Relaxed structures from a DFT study of a vacancy of Mo in free-standing monolayer 2H-MoS2

They can include metastable forms and reference structures, such as a clean host or a free molecule. Learned potentials proposed many of the starting structures, and made any amorphous part.

A slab (Mo80S162), relaxed in r2SCAN+rVV10:
242
Lattice="28.5506 0 0 -14.2753 24.7256 0 0 0 19" pbc="T T F"
S 6.334 1.834 7.935
S 9.515 1.834 7.936
S 12.69 1.833 7.938
S 15.864 1.833 7.943
S 19.037 1.831 7.949
S 0.035 1.912 7.935
S -1.583 4.602 7.948
S 1.598 4.629 7.949
S 4.75 4.573 7.947
S 7.926 4.58 7.94
S 11.102 4.58 7.939
S 14.276 4.58 7.941
S 17.449 4.577 7.943
S 20.621 4.574 7.944
S 23.795 4.568 7.938
S -3.174 7.341 7.934
S 0.003 7.35 7.938
S 3.177 7.339 7.948
S 6.342 7.324 7.946
S 9.515 7.326 7.941
S 12.689 7.327 7.94
S 15.862 7.326 7.941
S 19.033 7.324 7.941
S 22.205 7.323 7.939
S -4.761 10.079 7.936
S -1.586 10.085 7.938
S 1.589 10.082 7.943
S 4.76 10.076 7.945
S 7.931 10.072 7.943
S 11.103 10.073 7.941
S 14.276 10.074 7.941
S 17.447 10.073 7.942
S 20.618 10.073 7.94
S -6.346 12.822 7.94
S -3.173 12.825 7.938
S 0.001 12.825 7.939
S 3.173 12.822 7.941
S 6.344 12.819 7.941
S 9.518 12.819 7.94
S 12.691 12.821 7.941
S 15.862 12.822 7.943
S 19.032 12.822 7.944
S -7.93 15.565 7.945
S -4.758 15.567 7.941
S -1.585 15.569 7.939
S 1.586 15.568 7.94
S 4.756 15.566 7.94
S 7.927 15.563 7.938
S 11.106 15.569 7.94
S 14.278 15.571 7.944
S 17.446 15.571 7.949
S -9.509 18.305 7.949
S -6.339 18.308 7.942
S -3.169 18.312 7.939
S 0.001 18.314 7.939
S 3.169 18.314 7.94
S 6.335 18.31 7.94
S 9.505 18.307 7.936
S 12.697 18.323 7.94
S -7.913 21.048 7.938
S -4.749 21.056 7.936
S -1.582 21.061 7.938
S 1.586 21.062 7.941
S 4.75 21.061 7.945
S 7.91 21.054 7.941
S -12.643 23.739 7.941
S -9.5 23.795 7.948
S -6.331 23.804 7.931
S -3.165 23.809 7.934
S 0.003 23.81 7.94
S 3.17 23.81 7.946
S 12.604 23.804 7.941
S 3.138 1.802 7.956
S 22.214 1.827 7.951
S 25.419 1.818 7.956
S 15.86 18.325 7.951
S -11.068 21.027 7.952
S 11.083 21.056 7.952
S 14.266 21.106 7.961
S 6.332 23.807 7.951
S 9.468 23.795 7.953
Mo 6.366 -0.001 9.487
Mo 9.524 -0.001 9.489
Mo 12.691 0.001 9.493
Mo 15.86 0.001 9.499
Mo 19.027 -0.001 9.506
Mo 22.185 0 9.512
Mo 4.74 2.737 9.498
Mo 7.925 2.747 9.492
Mo 11.102 2.748 9.492
Mo 14.275 2.748 9.496
Mo 17.449 2.748 9.501
Mo 20.625 2.747 9.504
Mo 23.81 2.737 9.501
Mo -1.543 2.775 9.527
Mo 1.543 2.776 9.471
Mo -3.182 5.513 9.489
Mo 0 5.53 9.498
Mo 3.182 5.513 9.508
Mo 6.341 5.49 9.501
Mo 9.515 5.494 9.496
Mo 12.689 5.495 9.495
Mo 15.862 5.495 9.497
Mo 19.035 5.494 9.498
Mo 22.209 5.49 9.495
Mo -4.761 8.248 9.491
Mo 4.761 8.249 9.503
Mo 7.931 8.24 9.499
Mo 11.103 8.241 9.496
Mo 14.275 8.242 9.496
Mo 17.447 8.241 9.497
Mo 20.62 8.24 9.495
Mo -1.587 8.256 9.494
Mo 1.587 8.256 9.501
Mo -6.346 10.99 9.495
Mo -3.174 10.995 9.494
Mo 0 10.997 9.496
Mo 3.174 10.995 9.5
Mo 6.346 10.99 9.499
Mo 9.518 10.989 9.497
Mo 12.69 10.989 9.497
Mo 15.861 10.989 9.498
Mo 19.033 10.989 9.497
Mo -7.931 13.734 9.499
Mo -4.758 13.737 9.496
Mo -1.586 13.739 9.495
Mo 1.586 13.739 9.497
Mo 4.758 13.737 9.497
Mo 7.93 13.735 9.495
Mo 11.104 13.737 9.495
Mo 14.275 13.738 9.498
Mo 17.446 13.737 9.501
Mo -9.512 16.478 9.505
Mo -6.341 16.479 9.499
Mo -3.17 16.483 9.496
Mo 0 16.484 9.495
Mo 3.17 16.483 9.496
Mo 6.341 16.48 9.495
Mo 9.512 16.478 9.493
Mo 12.691 16.489 9.496
Mo 15.859 16.489 9.504
Mo -11.092 19.213 9.511
Mo -7.919 19.223 9.502
Mo -4.752 19.227 9.496
Mo -1.584 19.23 9.495
Mo 1.584 19.23 9.497
Mo 4.752 19.227 9.498
Mo 7.919 19.224 9.496
Mo 11.092 19.213 9.491
Mo 14.275 19.252 9.503
Mo -12.644 22.001 9.476
Mo -9.487 21.961 9.499
Mo -6.332 21.972 9.492
Mo -3.167 21.977 9.492
Mo 0 21.978 9.496
Mo 3.167 21.977 9.501
Mo 6.332 21.972 9.504
Mo 9.487 21.961 9.502
Mo 12.644 22.002 9.534
Mo -11.101 24.674 9.529
Mo 11.101 24.675 9.473
S 3.131 1.818 11.043
S 6.337 1.828 11.047
S 9.514 1.831 11.045
S 12.687 1.832 11.049
S 25.412 1.803 11.044
S -1.598 4.629 11.048
S 1.583 4.603 11.049
S 11.102 4.577 11.05
S 23.8 4.574 11.05
S -3.177 7.34 11.047
S 22.208 7.325 11.048
S -4.76 10.077 11.049
S 11.103 15.57 11.049
S 9.507 18.304 11.05
S -4.749 21.06 11.049
S 14.285 21.104 11.048
S -9.466 23.795 11.048
S -6.33 23.807 11.045
S -3.169 23.81 11.047
S 15.859 1.833 11.054
S 19.034 1.834 11.059
S 22.216 1.835 11.062
S -0.037 1.908 11.061
S 4.756 4.569 11.059
S 7.93 4.574 11.052
S 14.274 4.579 11.052
S 17.448 4.58 11.054
S 20.623 4.581 11.055
S 3.174 7.342 11.062
S 6.346 7.323 11.056
S 9.518 7.324 11.053
S 12.689 7.325 11.052
S 15.861 7.326 11.052
S 19.035 7.326 11.052
S -0.003 7.351 11.058
S -1.589 10.083 11.051
S 1.586 10.086 11.056
S 4.761 10.08 11.057
S 7.933 10.073 11.054
S 11.104 10.073 11.052
S 14.275 10.073 11.053
S 17.447 10.072 11.053
S 20.62 10.072 11.051
S -6.344 12.819 11.053
S -3.172 12.823 11.051
S -0.001 12.826 11.053
S 3.172 12.825 11.054
S 6.346 12.822 11.053
S 9.518 12.821 11.051
S 12.689 12.821 11.052
S 15.86 12.82 11.055
S 19.033 12.819 11.055
S -7.926 15.562 11.058
S -4.754 15.565 11.053
S -1.585 15.568 11.052
S 1.585 15.569 11.052
S 4.756 15.567 11.052
S 7.929 15.564 11.051
S 14.272 15.57 11.055
S 17.445 15.568 11.058
S -9.503 18.305 11.064
S -6.333 18.31 11.055
S -3.168 18.313 11.052
S -0.001 18.314 11.052
S 3.167 18.312 11.054
S 6.337 18.308 11.053
S 12.689 18.323 11.052
S 15.855 18.321 11.063
S 7.911 21.048 11.061
S 11.065 21.026 11.052
S -11.08 21.054 11.052
S -7.907 21.053 11.058
S -1.585 21.062 11.05
S 1.581 21.06 11.054
S 4.748 21.056 11.058
S 12.64 23.736 11.069
S -12.6 23.801 11.068
S -0.003 23.81 11.052
S 3.164 23.809 11.059
S 6.329 23.804 11.065
S 9.499 23.796 11.053

A slab (Mo35S72, charge -1, net moment 1 μB), relaxed in rev-vdW-DF2:
107
Lattice="19.0201 0 0 -9.5101 16.4719 0 0 0 19" pbc="T T F"
S 6.357 1.831 7.938
S 9.53 1.826 7.933
S 12.712 1.819 7.934
S 0.047 1.948 7.944
S 3.188 1.871 7.918
S -1.572 4.614 7.936
S 1.61 4.642 7.928
S 4.772 4.594 7.931
S 7.942 4.572 7.933
S 11.116 4.564 7.934
S 14.291 4.554 7.934
S -3.167 7.331 7.931
S 3.171 7.346 7.926
S 6.345 7.319 7.933
S 9.522 7.309 7.933
S 12.693 7.307 7.934
S -0.001 7.35 7.927
S 7.917 10.043 7.932
S -4.755 10.066 7.929
S -1.596 10.079 7.93
S 1.569 10.075 7.93
S 4.734 10.053 7.926
S 11.102 10.052 7.939
S -6.352 12.814 7.913
S -3.193 12.825 7.942
S -0.017 12.814 7.93
S 3.144 12.798 7.928
S 6.293 12.755 7.929
S 9.483 12.778 7.921
S 1.578 15.549 7.931
S 4.728 15.526 7.937
S 7.843 15.454 7.943
S -4.764 15.567 7.913
S -1.585 15.557 7.928
S 15.924 1.787 7.955
S -8.307 15.776 8.467
Mo 3.256 0.081 9.499
Mo 7.945 2.743 9.499
Mo 11.121 2.734 9.5
Mo 14.308 2.721 9.501
Mo -1.508 2.785 9.502
Mo 1.626 2.822 9.499
Mo 4.772 2.767 9.499
Mo -3.165 5.507 9.501
Mo 0.013 5.536 9.5
Mo 3.191 5.534 9.5
Mo 6.356 5.493 9.5
Mo 9.528 5.48 9.5
Mo 12.703 5.474 9.5
Mo -4.75 8.238 9.5
Mo 4.751 8.238 9.5
Mo 7.931 8.222 9.5
Mo 11.107 8.22 9.5
Mo -1.587 8.254 9.5
Mo 1.582 8.254 9.5
Mo 6.312 10.941 9.501
Mo -6.329 10.981 9.5
Mo -3.181 10.986 9.5
Mo -0.014 10.989 9.5
Mo 3.152 10.975 9.501
Mo 9.499 10.956 9.501
Mo 11.073 13.612 9.5
Mo -4.791 13.748 9.5
Mo -1.594 13.734 9.5
Mo 1.568 13.719 9.5
Mo 4.721 13.692 9.502
Mo 7.874 13.654 9.501
Mo 6.343 16.387 9.502
Mo -3.165 16.463 9.499
Mo 0 16.467 9.5
Mo 3.158 16.459 9.501
S -8.309 15.778 10.529
S 15.923 1.788 11.049
S 6.357 1.831 11.06
S 9.529 1.826 11.067
S 12.712 1.819 11.067
S 0.047 1.949 11.058
S 3.188 1.871 11.08
S -1.572 4.615 11.065
S 1.611 4.642 11.072
S 4.772 4.594 11.068
S 7.942 4.571 11.067
S 11.116 4.564 11.067
S 14.291 4.554 11.067
S -3.167 7.332 11.07
S 3.171 7.345 11.074
S 6.345 7.318 11.067
S 9.522 7.309 11.067
S 12.693 7.307 11.067
S -0.001 7.35 11.073
S 7.917 10.043 11.069
S -4.755 10.066 11.072
S -1.596 10.079 11.07
S 1.569 10.075 11.071
S 4.733 10.052 11.075
S 11.103 10.052 11.062
S -6.351 12.814 11.087
S -3.193 12.825 11.058
S -0.017 12.814 11.07
S 3.143 12.797 11.074
S 6.293 12.755 11.073
S 9.483 12.778 11.08
S 1.577 15.549 11.07
S 4.726 15.526 11.065
S 7.842 15.454 11.061
S -4.764 15.568 11.084
S -1.585 15.558 11.071

A slab (Mo80S162, charge -1, net moment 1 μB), relaxed in r2SCAN+rVV10:
242
Lattice="28.5506 0 0 -14.2753 24.7256 0 0 0 19" pbc="T T F"
S 6.356 1.837 7.95
S 9.525 1.834 7.945
S 12.697 1.831 7.945
S 15.871 1.828 7.946
S 19.049 1.825 7.946
S 22.236 1.819 7.948
S 3.181 1.875 7.938
S 4.775 4.607 7.944
S 7.942 4.585 7.945
S 11.113 4.579 7.945
S 14.287 4.575 7.945
S 17.462 4.572 7.946
S 20.639 4.568 7.946
S 23.818 4.56 7.948
S 1.615 4.664 7.942
S -3.166 7.345 7.944
S 6.355 7.342 7.945
S 9.526 7.328 7.945
S 12.699 7.323 7.945
S 15.873 7.319 7.945
S 19.047 7.317 7.945
S 22.22 7.317 7.947
S 0.007 7.372 7.94
S 3.186 7.373 7.941
S -4.756 10.08 7.944
S -1.586 10.096 7.943
S 1.588 10.102 7.943
S 4.763 10.094 7.943
S 7.935 10.078 7.944
S 11.109 10.07 7.945
S 14.283 10.067 7.945
S 17.456 10.065 7.945
S 20.627 10.067 7.946
S -6.344 12.822 7.945
S -3.176 12.831 7.944
S -0.005 12.836 7.943
S 3.167 12.833 7.943
S 6.34 12.823 7.943
S 9.515 12.815 7.944
S 12.692 12.812 7.945
S 15.867 12.812 7.945
S 19.038 12.814 7.945
S -7.93 15.566 7.945
S -4.763 15.573 7.944
S -1.594 15.576 7.944
S 1.576 15.574 7.943
S 4.745 15.566 7.943
S 7.914 15.554 7.943
S 11.094 15.551 7.945
S 14.275 15.555 7.946
S 17.45 15.56 7.945
S -9.514 18.308 7.942
S -6.349 18.318 7.944
S -3.18 18.319 7.945
S -0.011 18.318 7.944
S 3.156 18.312 7.943
S 6.32 18.3 7.943
S 9.483 18.28 7.941
S 12.673 18.287 7.945
S 7.895 21.033 7.941
S 11.043 20.994 7.944
S 14.242 21.034 7.94
S -11.105 21.057 7.924
S -4.763 21.065 7.944
S -1.592 21.064 7.944
S 1.575 21.06 7.944
S 4.739 21.052 7.943
S -9.513 23.815 7.923
S -6.336 23.811 7.942
S -3.17 23.811 7.945
S -0.001 23.809 7.945
S 3.167 23.805 7.944
S 6.331 23.795 7.944
S 25.453 1.788 7.969
S 0.045 1.97 7.953
S -1.572 4.629 7.951
S 15.863 18.303 7.951
S -7.942 21.069 7.954
S 12.591 23.7 7.952
S 9.48 23.772 7.951
S -13.045 24.014 8.478
Mo 9.522 0.001 9.501
Mo 12.692 0 9.501
Mo 3.275 0.066 9.499
Mo 11.112 2.747 9.501
Mo 14.285 2.744 9.501
Mo 17.46 2.741 9.501
Mo 20.641 2.736 9.501
Mo 23.834 2.723 9.502
Mo -1.511 2.798 9.503
Mo 1.613 2.842 9.5
Mo 4.772 2.776 9.5
Mo 7.943 2.753 9.5
Mo -3.167 5.519 9.501
Mo 6.36 5.512 9.5
Mo 9.528 5.498 9.501
Mo 12.7 5.492 9.501
Mo 15.874 5.488 9.501
Mo 19.05 5.485 9.501
Mo 22.226 5.481 9.501
Mo 0.017 5.556 9.501
Mo 3.199 5.555 9.5
Mo 7.941 8.25 9.501
Mo 11.112 8.24 9.501
Mo 14.286 8.236 9.501
Mo 17.459 8.234 9.501
Mo 20.632 8.234 9.501
Mo -4.753 8.25 9.501
Mo -1.582 8.27 9.501
Mo 1.594 8.28 9.501
Mo 4.77 8.271 9.501
Mo -6.342 10.991 9.501
Mo -3.174 11.003 9.501
Mo -0.001 11.011 9.501
Mo 3.174 11.009 9.501
Mo 6.348 10.998 9.501
Mo 9.521 10.987 9.501
Mo 12.696 10.982 9.501
Mo 15.869 10.981 9.501
Mo 19.041 10.983 9.501
Mo -7.929 13.734 9.501
Mo -4.761 13.743 9.501
Mo -1.592 13.748 9.501
Mo 1.58 13.747 9.501
Mo 4.752 13.74 9.501
Mo 7.924 13.729 9.501
Mo 11.101 13.724 9.501
Mo 14.278 13.725 9.501
Mo 17.452 13.729 9.501
Mo -9.515 16.479 9.501
Mo -6.347 16.486 9.501
Mo -3.179 16.489 9.501
Mo -0.009 16.489 9.501
Mo 3.16 16.484 9.501
Mo 6.328 16.472 9.501
Mo 9.497 16.459 9.501
Mo 12.682 16.462 9.501
Mo 15.863 16.471 9.501
Mo -11.091 19.224 9.501
Mo -7.935 19.228 9.5
Mo -4.764 19.234 9.501
Mo -1.594 19.234 9.501
Mo 1.574 19.23 9.501
Mo 4.739 19.221 9.501
Mo 7.901 19.205 9.501
Mo 11.064 19.177 9.502
Mo 14.258 19.205 9.501
Mo 9.472 21.932 9.502
Mo 12.619 21.907 9.501
Mo 15.857 21.856 9.501
Mo -9.541 21.993 9.5
Mo -6.344 21.984 9.5
Mo -3.176 21.979 9.501
Mo -0.007 21.978 9.501
Mo 3.16 21.973 9.501
Mo 6.322 21.96 9.501
Mo 11.097 24.636 9.503
Mo -7.919 24.719 9.499
Mo 1.586 24.722 9.501
Mo 4.754 24.716 9.5
Mo 7.912 24.709 9.501
S -13.047 24.016 10.518
S 6.356 1.836 11.049
S 25.452 1.789 11.036
S -7.942 21.07 11.046
S 9.525 1.834 11.056
S 12.697 1.831 11.056
S 15.871 1.828 11.056
S 19.049 1.825 11.054
S 22.235 1.819 11.054
S 3.181 1.874 11.061
S 0.046 1.971 11.051
S -1.572 4.63 11.052
S 4.775 4.607 11.056
S 7.942 4.585 11.055
S 11.113 4.579 11.056
S 14.287 4.575 11.056
S 17.462 4.572 11.056
S 20.639 4.568 11.055
S 23.818 4.56 11.055
S 1.616 4.664 11.058
S -3.166 7.346 11.058
S 6.355 7.342 11.056
S 9.526 7.328 11.056
S 12.699 7.323 11.056
S 15.873 7.319 11.056
S 19.047 7.317 11.056
S 22.22 7.317 11.055
S 0.007 7.372 11.061
S 3.186 7.372 11.06
S -4.756 10.08 11.057
S -1.586 10.096 11.058
S 1.587 10.102 11.059
S 4.763 10.094 11.058
S 7.935 10.078 11.057
S 11.109 10.07 11.056
S 14.283 10.067 11.056
S 17.456 10.065 11.056
S 20.627 10.067 11.056
S -6.344 12.822 11.057
S -3.176 12.831 11.057
S -0.005 12.836 11.058
S 3.167 12.833 11.058
S 6.34 12.823 11.058
S 9.515 12.815 11.057
S 12.692 12.812 11.056
S 15.867 12.812 11.056
S 19.038 12.814 11.056
S -7.93 15.566 11.056
S -4.763 15.573 11.057
S -1.594 15.576 11.057
S 1.576 15.574 11.058
S 4.745 15.566 11.058
S 7.914 15.554 11.058
S 11.094 15.551 11.056
S 14.275 15.555 11.056
S 17.45 15.56 11.056
S -9.514 18.308 11.059
S -6.349 18.318 11.057
S -3.18 18.319 11.057
S -0.011 18.318 11.057
S 3.156 18.312 11.058
S 6.32 18.3 11.059
S 9.483 18.28 11.061
S 12.673 18.286 11.057
S 15.863 18.303 11.051
S 7.894 21.033 11.062
S 11.044 20.994 11.06
S 14.242 21.034 11.063
S -11.105 21.057 11.077
S -4.763 21.065 11.057
S -1.592 21.064 11.057
S 1.575 21.06 11.057
S 4.739 21.052 11.058
S 12.59 23.7 11.053
S -9.513 23.815 11.076
S -6.337 23.811 11.059
S -3.17 23.811 11.056
S -0.001 23.809 11.057
S 3.167 23.805 11.057
S 6.33 23.795 11.058
S 9.479 23.772 11.052

A slab (Mo35S72, charge -2), relaxed in rev-vdW-DF2:
107
Lattice="19.0201 0 0 -9.5101 16.4719 0 0 0 19" pbc="T T F"
S 6.359 1.829 7.939
S 9.534 1.823 7.934
S 12.725 1.812 7.935
S 3.195 1.882 7.912
S 0.055 1.958 7.946
S 14.302 4.544 7.935
S -1.564 4.626 7.93
S 1.613 4.645 7.928
S 4.772 4.596 7.933
S 7.944 4.569 7.934
S 11.123 4.558 7.935
S -3.166 7.334 7.931
S 3.169 7.348 7.925
S 6.344 7.317 7.934
S 9.524 7.306 7.934
S 12.698 7.302 7.934
S -0.001 7.357 7.926
S 7.915 10.039 7.933
S 11.104 10.048 7.939
S -4.758 10.07 7.928
S -1.6 10.082 7.929
S 1.565 10.076 7.929
S 4.73 10.051 7.924
S -6.366 12.821 7.919
S -3.199 12.827 7.941
S -0.023 12.814 7.929
S 3.137 12.793 7.926
S 6.293 12.751 7.927
S 9.477 12.763 7.912
S 7.841 15.444 7.945
S 1.574 15.545 7.931
S 4.721 15.512 7.93
S -4.777 15.573 7.918
S -1.591 15.556 7.928
S 15.957 1.767 7.966
S -8.32 15.783 8.47
Mo 3.237 0.098 9.5
Mo 7.949 2.74 9.5
Mo 11.129 2.728 9.5
Mo 14.325 2.71 9.5
Mo -1.475 2.807 9.5
Mo 1.659 2.83 9.5
Mo 4.777 2.767 9.5
Mo -3.159 5.509 9.5
Mo 0.015 5.545 9.5
Mo 3.189 5.541 9.5
Mo 6.358 5.493 9.5
Mo 9.532 5.477 9.5
Mo 12.711 5.468 9.5
Mo -4.75 8.241 9.5
Mo 4.749 8.238 9.5
Mo 7.931 8.218 9.5
Mo 11.111 8.216 9.5
Mo -1.587 8.259 9.5
Mo 1.581 8.258 9.5
Mo 6.305 10.938 9.5
Mo 9.501 10.949 9.5
Mo -6.331 10.984 9.5
Mo -3.184 10.989 9.5
Mo -0.018 10.991 9.5
Mo 3.148 10.972 9.5
Mo 7.888 13.618 9.5
Mo 11.043 13.618 9.5
Mo -4.795 13.749 9.5
Mo -1.599 13.733 9.5
Mo 1.563 13.715 9.5
Mo 4.715 13.685 9.5
Mo 6.341 16.344 9.5
Mo -3.168 16.461 9.5
Mo -0.003 16.463 9.5
Mo 3.159 16.451 9.5
S -8.319 15.784 10.531
S 15.957 1.767 11.033
S 6.36 1.829 11.061
S 9.534 1.823 11.066
S 12.725 1.812 11.064
S 3.195 1.881 11.088
S 0.054 1.957 11.054
S 14.302 4.544 11.064
S -1.565 4.626 11.07
S 1.612 4.645 11.073
S 4.773 4.596 11.067
S 7.945 4.569 11.066
S 11.123 4.558 11.064
S -3.166 7.334 11.069
S 3.169 7.348 11.076
S 6.344 7.318 11.066
S 9.524 7.306 11.066
S 12.698 7.302 11.066
S -0.001 7.357 11.074
S 7.915 10.039 11.067
S 11.104 10.048 11.061
S -4.758 10.07 11.072
S -1.6 10.083 11.071
S 1.565 10.077 11.071
S 4.73 10.052 11.075
S -6.366 12.821 11.081
S -3.199 12.827 11.058
S -0.022 12.814 11.071
S 3.137 12.793 11.074
S 6.292 12.751 11.072
S 9.477 12.762 11.088
S 7.841 15.444 11.054
S 1.575 15.545 11.068
S 4.721 15.512 11.069
S -4.777 15.573 11.081
S -1.59 15.556 11.071

A slab (Mo80S162, charge -2), relaxed in r2SCAN+rVV10:
242
Lattice="28.5506 0 0 -14.2753 24.7256 0 0 0 19" pbc="T T F"
S 9.525 1.832 7.945
S 12.699 1.829 7.945
S 15.876 1.824 7.945
S 19.058 1.818 7.946
S 22.253 1.81 7.948
S 3.194 1.892 7.927
S 23.835 4.549 7.948
S -1.559 4.643 7.945
S 4.779 4.615 7.946
S 7.944 4.587 7.945
S 11.117 4.577 7.945
S 14.293 4.571 7.945
S 17.472 4.566 7.945
S 20.652 4.56 7.946
S 1.622 4.669 7.941
S -3.16 7.35 7.944
S 6.356 7.347 7.945
S 9.529 7.328 7.945
S 12.704 7.32 7.945
S 15.88 7.315 7.945
S 19.056 7.311 7.945
S 22.229 7.311 7.946
S 0.013 7.382 7.939
S 3.188 7.381 7.939
S -4.753 10.082 7.943
S -1.584 10.103 7.942
S 1.588 10.111 7.941
S 4.763 10.1 7.942
S 7.936 10.08 7.944
S 11.112 10.068 7.945
S 14.288 10.063 7.945
S 17.462 10.061 7.945
S 20.633 10.064 7.945
S -6.344 12.824 7.944
S -3.178 12.836 7.943
S -0.008 12.843 7.942
S 3.164 12.838 7.942
S 6.337 12.825 7.942
S 9.514 12.812 7.944
S 12.693 12.808 7.945
S 15.869 12.809 7.945
S 19.041 12.813 7.945
S 11.09 15.546 7.945
S -7.933 15.569 7.945
S -4.767 15.577 7.943
S -1.599 15.58 7.943
S 1.57 15.577 7.942
S 4.738 15.566 7.942
S 7.909 15.55 7.942
S 14.274 15.552 7.945
S 17.45 15.56 7.945
S -9.52 18.316 7.941
S -6.356 18.323 7.944
S -3.186 18.323 7.944
S -0.017 18.32 7.943
S 3.149 18.311 7.942
S 6.313 18.294 7.941
S 9.476 18.273 7.939
S 12.667 18.279 7.946
S 4.734 21.046 7.942
S 7.889 21.023 7.939
S 11.044 20.986 7.941
S 14.233 21.013 7.927
S -11.129 21.069 7.932
S -4.771 21.068 7.944
S -1.598 21.065 7.943
S 1.57 21.059 7.943
S -9.537 23.829 7.932
S -6.347 23.812 7.941
S -3.175 23.81 7.945
S -0.003 23.807 7.944
S 3.167 23.8 7.944
S 6.331 23.787 7.944
S 9.475 23.754 7.945
S 6.358 1.837 7.951
S 25.489 1.768 7.979
S 0.054 1.98 7.955
S 15.863 18.3 7.951
S -7.956 21.077 7.954
S 12.588 23.689 7.955
S -13.068 24.028 8.481
Mo 9.517 0 9.5
Mo 12.69 -0.002 9.5
Mo 3.243 0.102 9.5
Mo 11.115 2.745 9.5
Mo 14.289 2.741 9.5
Mo 17.468 2.735 9.5
Mo 20.654 2.728 9.5
Mo 23.854 2.712 9.5
Mo -1.471 2.818 9.5
Mo 1.658 2.847 9.5
Mo 4.779 2.781 9.5
Mo 7.945 2.754 9.5
Mo -3.156 5.523 9.5
Mo 6.364 5.518 9.5
Mo 9.532 5.498 9.5
Mo 12.706 5.489 9.5
Mo 15.882 5.483 9.5
Mo 19.06 5.479 9.5
Mo 22.24 5.474 9.5
Mo 0.024 5.568 9.5
Mo 3.2 5.568 9.5
Mo 11.117 8.238 9.5
Mo 14.292 8.232 9.5
Mo 17.467 8.229 9.5
Mo 20.64 8.229 9.5
Mo -4.747 8.253 9.5
Mo -1.577 8.279 9.5
Mo 1.598 8.291 9.5
Mo 4.771 8.279 9.5
Mo 7.943 8.252 9.5
Mo -6.339 10.992 9.5
Mo -3.172 11.008 9.5
Mo -0.001 11.019 9.5
Mo 3.174 11.016 9.5
Mo 6.348 11.001 9.5
Mo 9.522 10.986 9.5
Mo 12.699 10.979 9.5
Mo 15.874 10.977 9.5
Mo 19.046 10.98 9.5
Mo -7.929 13.736 9.5
Mo -4.763 13.746 9.5
Mo 4.748 13.742 9.5
Mo 7.922 13.727 9.5
Mo 11.1 13.72 9.5
Mo 14.28 13.721 9.5
Mo 17.455 13.726 9.5
Mo -1.594 13.753 9.5
Mo 1.576 13.752 9.5
Mo -9.517 16.483 9.5
Mo -6.35 16.49 9.5
Mo -3.183 16.493 9.5
Mo -0.015 16.492 9.5
Mo 3.154 16.484 9.5
Mo 6.321 16.468 9.5
Mo 9.491 16.453 9.5
Mo 12.678 16.454 9.5
Mo 15.862 16.467 9.5
Mo -11.096 19.23 9.5
Mo -7.942 19.234 9.5
Mo -4.77 19.237 9.5
Mo -1.6 19.235 9.5
Mo 1.568 19.229 9.5
Mo 4.732 19.217 9.5
Mo 7.894 19.196 9.5
Mo 11.053 19.17 9.5
Mo 14.256 19.196 9.5
Mo 9.466 21.92 9.5
Mo 12.639 21.865 9.5
Mo 15.808 21.865 9.5
Mo -9.555 22 9.5
Mo -6.353 21.986 9.5
Mo -3.181 21.979 9.5
Mo -0.011 21.976 9.5
Mo 3.156 21.968 9.5
Mo 6.317 21.951 9.5
Mo 11.099 24.59 9.5
Mo -7.927 24.719 9.5
Mo 1.586 24.718 9.5
Mo 4.755 24.71 9.5
Mo 7.914 24.697 9.5
S -13.067 24.028 10.52
S 6.358 1.837 11.049
S 25.489 1.768 11.02
S 0.053 1.979 11.045
S 15.863 18.3 11.049
S -7.956 21.077 11.045
S 12.588 23.689 11.044
S 9.525 1.832 11.055
S 12.699 1.829 11.055
S 15.876 1.824 11.054
S 19.058 1.818 11.053
S 22.253 1.809 11.051
S 3.194 1.892 11.073
S 23.834 4.549 11.051
S -1.56 4.643 11.055
S 4.779 4.615 11.054
S 7.944 4.587 11.055
S 11.117 4.577 11.055
S 14.293 4.571 11.055
S 17.472 4.566 11.054
S 20.652 4.56 11.053
S 1.622 4.669 11.059
S -3.16 7.35 11.056
S 6.356 7.347 11.055
S 9.529 7.328 11.055
S 12.704 7.32 11.055
S 15.88 7.315 11.054
S 19.056 7.311 11.054
S 22.229 7.311 11.053
S 0.013 7.382 11.061
S 3.188 7.381 11.061
S -4.753 10.082 11.056
S -1.584 10.103 11.058
S 1.588 10.111 11.058
S 4.763 10.1 11.058
S 7.936 10.08 11.056
S 11.112 10.068 11.055
S 14.288 10.063 11.055
S 17.462 10.061 11.055
S 20.633 10.064 11.054
S -6.344 12.824 11.056
S -3.178 12.836 11.057
S -0.008 12.843 11.058
S 3.164 12.838 11.058
S 6.337 12.825 11.057
S 9.514 12.812 11.056
S 12.693 12.808 11.055
S 15.869 12.809 11.054
S 19.041 12.813 11.055
S 11.09 15.546 11.055
S -7.933 15.569 11.055
S -4.767 15.577 11.056
S -1.599 15.58 11.057
S 1.57 15.577 11.058
S 4.738 15.566 11.058
S 7.909 15.55 11.058
S 14.275 15.552 11.055
S 17.45 15.56 11.055
S -9.52 18.316 11.058
S -6.356 18.323 11.056
S -3.186 18.323 11.056
S -0.017 18.32 11.057
S 3.149 18.311 11.058
S 6.313 18.294 11.058
S 9.477 18.273 11.061
S 12.667 18.279 11.054
S 4.734 21.046 11.058
S 7.889 21.023 11.061
S 11.043 20.985 11.058
S 14.234 21.012 11.073
S -11.129 21.069 11.068
S -4.771 21.068 11.056
S -1.598 21.065 11.056
S 1.57 21.059 11.057
S -9.537 23.828 11.068
S -6.347 23.812 11.058
S -3.175 23.81 11.055
S -0.003 23.807 11.056
S 3.167 23.8 11.056
S 6.331 23.787 11.056
S 9.475 23.754 11.054
